Relaxed surfaces of CuIr2O6 (P321)

Miller indices refer to the conventional cell with roughly a = 8.7 Å, c = 4.3 Å. A slab's termination, or an adsorbate's site, needn't be the most stable one. Unless it was free, the lattice is the bulk crystal's, which may come from another functional.

A (10-10) slab with O added as an adsorbate (Cu12Ir24O73), relaxed in RPBE with the first 54 atoms held:
109
Lattice="-8.7334 0 0 -4.3667 -8.7083 0 0 0 28.7613" pbc="T T F"
O -10.458 -6.994 5.818
O -6.092 -6.994 5.818
O -5.358 -1.359 5.918
O -0.991 -1.359 5.918
O -9.907 -4.232 6.038
O -5.54 -4.232 6.038
Cu -6.624 -0.015 6.661
Cu -2.257 -0.015 6.661
Ir -8.947 -2.765 6.783
Ir -4.581 -2.765 6.783
Ir -10.891 -5.672 6.99
Ir -6.524 -5.672 6.99
O -7.765 -4.356 7.541
O -3.399 -4.356 7.541
O -12.067 -7.317 7.646
O -7.7 -7.317 7.646
O -7.54 -1.549 7.58
O -3.174 -1.549 7.58
O -9.756 -5.862 8.513
O -5.389 -5.862 8.513
O -5.471 -0.124 8.54
O -1.104 -0.124 8.54
O -9.766 -2.956 8.57
O -5.399 -2.956 8.57
Ir -8.734 -7.431 9.34
Ir -4.367 -7.431 9.34
Ir -6.547 -1.555 9.347
Ir -2.18 -1.555 9.347
Cu -8.673 -4.381 9.39
Cu -4.307 -4.381 9.39
O -7.66 -5.879 10.126
O -3.293 -5.879 10.126
O -7.63 -0.111 10.171
O -3.263 -0.111 10.171
O -7.666 -2.915 10.269
O -3.299 -2.915 10.269
O -9.844 -7.264 11.003
O -5.478 -7.264 11.003
O -9.791 -4.313 11.073
O -5.425 -4.313 11.073
O -5.481 -1.479 11.06
O -1.115 -1.479 11.06
Ir -10.919 -5.759 11.767
Ir -6.552 -5.759 11.767
Cu -6.554 -0.01 11.883
Cu -2.187 -0.01 11.883
Ir -8.738 -2.854 11.973
Ir -4.371 -2.854 11.973
O -12.001 -7.195 12.635
O -7.635 -7.195 12.635
O -7.625 -4.339 12.678
O -3.258 -4.339 12.678
O -7.626 -1.434 12.808
O -3.259 -1.434 12.808
O -9.848 -5.786 13.456
O -5.479 -5.789 13.456
O -9.849 -8.694 13.583
O -5.477 -8.692 13.586
O -9.837 -2.839 13.625
O -5.47 -2.84 13.627
Ir -8.738 -7.207 14.285
Ir -4.367 -7.211 14.294
Cu -6.556 -4.368 14.378
Cu -2.194 -4.363 14.38
Ir -6.558 -1.407 14.492
Ir -2.178 -1.404 14.497
O -12.05 -8.669 15.206
O -7.677 -8.668 15.187
O -7.617 -5.847 15.208
O -3.263 -5.842 15.21
O -7.629 -2.917 15.245
O -3.257 -2.909 15.255
O -9.817 -7.271 15.986
O -5.411 -7.264 16.011
O -9.851 -4.469 16.083
O -5.47 -4.471 16.077
O -5.442 -1.532 16.123
O -1.054 -1.519 16.133
Ir -10.938 -5.928 16.907
Ir -6.541 -5.915 16.914
Ir -8.738 -3.085 16.915
Ir -4.375 -3.08 16.909
Cu -4.424 -0.031 16.851
Cu -0.023 -0.012 16.927
O -7.661 -7.339 17.689
O -7.63 -4.485 17.704
O -3.265 -4.472 17.7
O -7.672 -1.54 17.714
O -3.338 -1.521 17.713
O -12.083 -7.26 17.828
O -9.875 -5.897 18.611
O -9.766 -2.981 18.613
O -5.402 -2.967 18.598
O -5.534 -5.847 18.677
O -0.939 -0.122 18.738
O -5.346 -0.009 18.656
Ir -2.252 -1.362 19.269
Ir -6.57 -1.33 19.256
Ir -8.542 -7.146 19.447
Cu -10.841 -4.402 19.547
Ir -4.246 -7.184 19.636
Cu -6.486 -4.382 19.592
O -11.792 -8.584 20.243
O -7.619 -8.635 20.183
O -3.168 -5.823 20.301
O -7.763 -5.748 20.317
O -7.025 -2.66 20.416
O -2.667 -2.696 20.426
O -5.395 -7.306 20.964
